Relaxed surfaces of Zr3Sc2Sn5CoNi4 (C2)

Miller indices refer to the conventional cell with roughly a = 13.7 Å, b = 6.1 Å, c = 9.7 Å, beta = 135.0°. A slab's termination, or an adsorbate's site, needn't be the most stable one. Unless it was free, the lattice is the bulk crystal's, which may come from another functional.

A (10-2) slab (5 Co, 20 Ni, 10 Sc, 25 Sn and 15 Zr atoms, net moment 7.6 μB), relaxed in r2SCAN:
75
Lattice="6.1417 0 0 0 21.7538 0 0 0 23.7683" pbc="T T F"
Sn 3.123 0.003 7.431
Sn 3.073 8.705 7.476
Sn 3.043 13.053 7.484
Sn 2.924 4.354 7.61
Sc 6.12 4.352 7.644
Co 1.63 10.872 7.591
Sn 2.923 17.384 7.624
Zr 0.067 -0.001 7.719
Ni 1.58 2.125 7.702
Ni 1.556 6.562 7.691
Zr 0.029 8.733 7.686
Zr 0.012 13 7.676
Ni 1.571 15.199 7.733
Sc 6.112 17.384 7.692
Ni 1.609 19.601 7.68
Co 4.526 4.349 9.616
Ni 4.675 0.019 9.702
Zr 3.05 2.126 9.737
Sn 6.102 6.479 9.742
Zr 3.051 6.559 9.724
Ni 4.677 8.694 9.703
Ni 4.643 13.052 9.681
Zr 3.067 15.197 9.74
Ni 4.61 17.371 9.691
Sc 3.064 19.618 9.708
Sn 6.106 2.237 9.756
Sn 0.013 10.886 9.755
Sc 3.064 10.87 9.757
Sn 6.121 15.208 9.762
Sn 6.134 19.55 9.752
Zr 0.009 0.008 11.879
Ni 1.543 2.154 11.883
Sn 3.068 4.362 11.867
Sc 6.13 4.358 11.877
Ni 1.527 6.555 11.856
Zr 0.033 8.699 11.884
Sn 3.099 8.699 11.884
Ni 1.527 10.843 11.912
Sn 3.068 13.036 11.901
Sc 6.13 13.04 11.891
Ni 1.543 15.244 11.885
Zr 0.009 17.389 11.889
Sn 3.063 17.452 11.864
Co 1.49 19.576 11.884
Sn 3.063 21.699 11.905
Zr 3.067 2.2 14.029
Sn 6.121 2.19 14.006
Sn 0.013 6.512 14.013
Sc 3.064 6.527 14.011
Zr 3.051 10.839 14.045
Sn 6.102 10.918 14.027
Sn 6.106 15.161 14.012
Zr 3.05 15.271 14.032
Sn 6.134 19.602 14.016
Ni 4.61 0.027 14.077
Ni 4.643 4.346 14.087
Ni 4.677 8.703 14.065
Ni 4.675 17.379 14.066
Sc 3.064 19.533 14.061
Co 4.526 13.049 14.152
Ni 1.571 2.199 16.035
Zr 0.067 17.398 16.05
Sn 2.923 0.014 16.144
Sc 6.112 0.014 16.076
Zr 0.012 4.397 16.092
Zr 0.029 8.664 16.083
Ni 1.556 10.835 16.077
Sc 6.12 13.045 16.124
Ni 1.58 15.273 16.066
Ni 1.609 19.551 16.089
Co 1.63 6.526 16.177
Sn 2.924 13.044 16.159
Sn 3.043 4.345 16.285
Sn 3.073 8.692 16.293
Sn 3.123 17.394 16.338

A (10-1) slab (3 Co, 12 Ni, 6 Sc, 15 Sn and 9 Zr atoms, net moment 4.1 μB), relaxed in r2SCAN:
45
Lattice="6.1417 0 0 0 9.7201 0 0 0 28.6786" pbc="T T F"
Sn 2.852 3.985 7.645
Sc 6.004 3.84 7.674
Ni 4.74 8.657 7.766
Sn 0.118 6.719 8.48
Ni 1.525 2.029 8.631
Zr 3.178 6.881 8.66
Sn 3.081 0.084 9.393
Co 4.537 4.853 9.393
Zr 0.028 9.677 9.571
Ni 1.567 7.779 10.414
Zr 3.062 2.909 10.511
Sn 6.105 2.956 10.475
Ni 4.638 0.981 11.4
Sc 6.119 5.83 11.437
Sn 3.067 5.82 11.458
Sc 3.104 8.729 12.339
Ni 1.535 3.869 12.409
Sn 0.015 8.72 12.415
Sn 3.058 1.898 13.395
Zr 6.117 1.965 13.356
Ni 4.603 6.777 13.397
Sn 0.009 4.846 14.339
Zr 3.077 4.846 14.339
Co 1.518 9.706 14.339
Ni 4.603 2.915 15.281
Zr 6.117 7.727 15.323
Sn 3.058 7.794 15.284
Sn 0.015 0.972 16.263
Sc 3.104 0.963 16.34
Ni 1.535 5.823 16.27
Sn 3.067 3.872 17.221
Sc 6.119 3.862 17.241
Ni 4.638 8.711 17.279
Sn 6.105 6.737 18.203
Zr 3.062 6.783 18.168
Ni 1.567 1.914 18.264
Zr 0.028 0.015 19.108
Co 4.537 4.839 19.286
Sn 3.081 9.608 19.285
Zr 3.178 2.811 20.019
Ni 1.525 7.664 20.048
Sn 0.118 2.973 20.198
Ni 4.74 1.035 20.913
Sn 2.852 5.707 21.034
Sc 6.004 5.852 21.005

A (20-1) slab (4 Co, 16 Ni, 8 Sc, 20 Sn and 12 Zr atoms, net moment 3.7 μB), relaxed in r2SCAN:
60
Lattice="6.1417 0 0 0 13.7172 0 0 0 28.7566" pbc="T T F"
Co 1.39 10.293 7.698
Sn 6.071 12.385 8.141
Sn 3.185 5.455 8.209
Sc 0.097 5.442 8.376
Sc 2.931 12.195 8.393
Ni 1.414 0.653 9.019
Ni 4.614 7.426 9.009
Sn 6.102 2.738 9.517
Sn 3.111 9.494 9.491
Zr 3.023 2.765 9.64
Zr 0.039 9.639 9.615
Ni 1.575 4.773 10.278
Ni 4.596 11.656 10.25
Zr 0.012 0.003 10.946
Sn 3.089 0.021 10.955
Zr 3.13 6.836 10.97
Sn 0.076 6.87 10.975
Ni 4.602 2.076 11.577
Ni 1.576 8.921 11.598
Zr 6.137 4.115 12.305
Zr 3.049 10.98 12.265
Sn 3.072 4.084 12.379
Sn 6.132 10.955 12.361
Ni 4.638 6.14 12.968
Ni 1.536 13.011 12.957
Sc 3.085 1.326 13.691
Sn 6.135 1.367 13.701
Sc 0.036 8.195 13.691
Sn 3.094 8.223 13.693
Co 1.506 3.415 14.397
Co 4.577 10.293 14.36
Sn 0.023 5.485 15.063
Sc 3.107 5.513 15.066
Sn 3.064 12.341 15.055
Sc 0.015 12.382 15.066
Ni 4.607 0.697 15.799
Ni 1.567 7.568 15.789
Sn 3.061 2.753 16.396
Sn 0.001 9.624 16.378
Zr 6.12 2.728 16.492
Zr 3.066 9.592 16.452
Ni 4.647 4.787 17.159
Ni 1.531 11.631 17.18
Sn 3.147 6.838 17.782
Zr 0.059 6.871 17.786
Sn 0.018 13.687 17.802
Zr 3.083 13.705 17.811
Ni 1.525 2.052 18.506
Ni 4.646 8.934 18.479
Zr 3.11 4.069 19.142
Zr 6.094 10.943 19.116
Sn 3.031 10.97 19.24
Sn 0.041 4.214 19.266
Ni 1.543 6.281 19.747
Ni 4.485 13.055 19.738
Sc 6.002 1.513 20.364
Sc 3.167 8.265 20.381
Sn 0.114 8.253 20.548
Sn 3 1.322 20.616
Co 4.46 3.415 21.059

A (001) slab (2 Co, 8 Ni, 4 Sc, 10 Sn and 6 Zr atoms, net moment 2.1 μB), relaxed in r2SCAN with the first 12 atoms held:
30
Lattice="6.1417 0 0 3.0708 6.8783 0 0 0 28.0895" pbc="T T F"
Sc 3.095 2.729 11.701
Sn 6.143 2.752 11.658
Ni 4.607 4.852 12.328
Zr 0.008 0 13.03
Sn 3.083 0 13.03
Ni 1.536 2.026 13.731
Sn 3.072 4.126 14.401
Sc 6.165 4.149 14.359
Ni 7.692 6.215 15.088
Zr 3.049 1.333 15.757
Sn 6.13 1.419 15.786
Co 4.574 3.444 16.459
Sn 6.105 4.104 7.576
Sc 3.138 4.033 7.71
Ni 4.671 6.124 8.361
Sn 3.092 1.349 8.913
Zr 6.172 1.333 9
Co 7.615 3.409 9.506
Sn 3.035 5.436 10.312
Zr 6.128 5.506 10.322
Ni 4.654 0.662 10.955
Sn 6.128 5.434 17.1
Zr 3.053 5.57 17.154
Ni 1.593 0.671 17.836
Sc 6.189 2.684 18.482
Sn 3.079 2.835 18.55
Ni 7.776 4.943 19.095
Zr 3.153 0.087 19.692
Sn 3.191 6.834 20.04
Ni 4.629 1.908 20.405

A (40-1) slab (4 Co, 16 Ni, 8 Sc, 20 Sn and 12 Zr atoms, net moment 4.4 μB), relaxed in r2SCAN with the first 23 atoms held:
60
Lattice="6.1417 0 0 -3.0708 15.3367 0 0 0 27.0176" pbc="T T F"
Sc 3.095 2.409 11.473
Sn 0.001 2.458 11.474
Ni 1.536 0.279 11.752
Zr -0.022 13.493 12.038
Sn 3.059 13.506 12.128
Ni -1.521 11.345 12.375
Zr 0.008 9.207 12.702
Sn 3.083 9.207 12.702
Ni 4.621 7.069 13.029
Sn 3.059 4.907 13.276
Zr -0.022 4.92 13.366
Ni 4.607 2.797 13.652
Sn 3.072 0.619 13.93
Sc 0.024 0.667 13.931
Co 1.503 13.81 14.24
Sc 3.095 11.616 14.549
Sn 0.001 11.664 14.55
Ni 1.536 9.486 14.828
Zr 3.049 7.363 15.114
Sn -0.012 7.376 15.204
Ni 1.55 5.214 15.451
Sn 0.012 3.076 15.778
Zr 3.079 3.076 15.778
Sn 3.009 12.913 7.689
Ni -1.632 14.958 7.673
Sc -0.101 12.933 7.98
Co -1.772 10.763 8.144
Sn 3.135 8.547 8.449
Sc -0.051 8.615 8.561
Ni 4.541 6.44 8.882
Sn 3.105 4.287 9.044
Zr -0.011 4.318 9.125
Ni 4.608 2.189 9.419
Sn 3.085 0.093 9.577
Zr 3.059 15.304 9.697
Ni 1.511 13.205 9.93
Sn -0.008 11.038 10.235
Zr 3.077 11.071 10.259
Ni 1.504 8.925 10.539
Sn 0.006 6.75 10.909
Sc 3.053 6.749 10.903
Co 1.476 4.578 11.084
Ni 1.503 0.928 16.141
Sn 3.074 14.1 16.317
Zr -0.01 14.12 16.439
Ni -1.578 11.989 16.739
Sn 3.1 9.794 16.923
Sc 0.013 9.84 16.953
Co 4.585 7.673 17.395
Sc -0.024 5.556 17.536
Sn 3.055 5.498 17.633
Ni 4.511 3.31 17.787
Zr -0.048 1.185 18.096
Sn 3.034 1.219 18.356
Ni 1.523 14.376 18.398
Zr 3.049 12.213 18.701
Sn 0.014 12.233 18.921
Ni 1.573 10.073 18.991
Zr 3.031 7.936 19.272
Sn -0.042 8.071 19.438

A (100) slab (3 Co, 12 Ni, 6 Sc, 15 Sn and 9 Zr atoms, net moment 3.4 μB), relaxed in r2SCAN:
45
Lattice="6.1417 0 0 0 9.7069 0 0 0 28.6955" pbc="T T F"
Zr 0.146 3.908 7.709
Sn 3.22 3.965 7.68
Ni 1.386 8.72 7.776
Sn 5.993 6.774 8.456
Ni 4.679 2.072 8.623
Sc 2.912 6.903 8.691
Sn 3.09 0.121 9.377
Co 1.494 4.855 9.41
Zr 6.136 9.698 9.57
Sn 0.04 2.94 10.53
Sc 3.077 2.932 10.532
Ni 4.599 7.796 10.45
Ni 1.528 0.946 11.411
Zr 0.025 5.849 11.428
Sn 3.084 5.813 11.428
Zr 3.044 8.738 12.334
Ni 4.633 3.939 12.418
Sn 6.123 8.751 12.451
Ni 1.563 6.798 13.339
Sc 0.029 1.988 13.377
Sn 3.079 1.956 13.391
Co 4.562 0.014 14.348
Sn 0.025 4.867 14.348
Zr 3.091 4.867 14.348
Sc 0.029 7.747 15.319
Sn 3.079 7.779 15.304
Ni 1.563 2.936 15.357
Sn 6.123 0.984 16.245
Ni 4.633 5.795 16.278
Zr 3.044 0.997 16.361
Zr 0.025 3.886 17.267
Sn 3.084 3.922 17.267
Ni 1.528 8.789 17.284
Ni 4.599 1.939 18.245
Sn 0.04 6.795 18.166
Sc 3.077 6.803 18.163
Zr 6.136 0.037 19.125
Co 1.494 4.88 19.286
Sn 3.09 9.614 19.319
Sc 2.912 2.832 20.004
Ni 4.679 7.662 20.072
Sn 5.993 2.961 20.24
Ni 1.386 1.015 20.919
Zr 0.146 5.827 20.987
Sn 3.22 5.77 21.016

A (110) slab (2 Co, 8 Ni, 4 Sc, 10 Sn and 6 Zr atoms, net moment 2.4 μB), relaxed in r2SCAN with the first 12 atoms held:
30
Lattice="7.5327 0 0 1.2604 7.4082 0 0 0 25.1065" pbc="T T F"
Sn 5.02 1.694 10.607
Zr 2.46 3.372 11.129
Co 5.009 4.223 11.356
Sn 7.492 5.071 11.653
Sc 5.014 6.825 12.174
Ni 6.309 0.193 12.414
Sn 1.257 1.064 12.692
Sc 6.302 2.719 13.23
Ni 1.278 3.603 13.465
Sn 3.795 4.449 13.69
Zr 1.286 6.14 14.198
Ni 3.75 6.995 14.52
Sn 7.331 6.35 7.699
Sc 3.661 0.62 8.18
Ni 6.325 1.361 8.374
Sn 1.201 2.378 8.488
Zr 6.275 3.98 9.104
Ni 1.176 4.862 9.312
Sn 3.714 5.68 9.621
Zr 0.021 0.023 10.119
Ni 2.49 0.866 10.32
Sn 5.011 0.412 14.696
Zr 2.517 2.111 15.242
Ni 5.024 2.984 15.49
Sn 7.527 3.844 15.82
Zr 5.034 5.544 16.218
Co 7.62 6.329 16.492
Sn 2.551 7.131 16.938
Sc 6.312 1.43 17.079
Ni 1.218 2.235 17.403

A (31-2) slab (3 Co, 12 Ni, 6 Sc, 15 Sn and 9 Zr atoms, net moment 4.4 μB), relaxed in r2SCAN with the first 18 atoms held:
45
Lattice="7.5147 0 0 3.7561 10.8662 0 0 0 25.4498" pbc="T T F"
Sc 3.701 9.989 10.682
Co 2.512 0.032 10.853
Sn 5.002 0.876 11.048
Zr 2.492 2.667 11.423
Ni 4.995 3.491 11.607
Sn 7.501 4.349 11.766
Zr 5.024 6.078 12.07
Ni 7.491 6.946 12.258
Sn 10.009 7.836 12.472
Sc 7.533 9.557 12.864
Ni 10.022 10.463 13.035
Sn 1.259 0.427 13.144
Zr 6.248 2.181 13.538
Ni 1.236 3.032 13.703
Sn 3.738 3.964 13.908
Sc 8.706 5.65 14.23
Co 3.758 6.559 14.402
Sn 6.249 7.402 14.597
Sn 7.32 5.293 7.737
Zr 4.92 7.022 8.03
Sn 9.932 8.679 8.113
Ni 7.42 7.805 8.219
Zr 7.514 10.37 8.705
Ni 6.296 0.325 8.847
Sn 1.197 1.35 9.014
Sc 6.241 3.017 9.346
Ni 8.706 3.954 9.425
Sn 3.716 4.751 9.57
Zr 8.762 6.565 10.045
Ni 3.755 7.364 10.148
Sn 6.209 8.319 10.434
Zr 3.768 9.195 14.944
Ni 6.29 9.982 15.153
Sn 4.981 0.03 15.289
Zr 2.462 1.719 15.652
Ni 5.049 2.6 15.755
Sn 7.567 3.587 16.086
Sc 5.056 5.162 16.247
Ni 7.57 6.156 16.415
Sn 2.466 7.001 16.644
Zr 7.544 8.733 16.938
Ni 10.108 9.545 17.092
Sc 6.564 1.26 17.464
Sn 5.138 10.295 17.611
Co 1.345 2.052 17.776
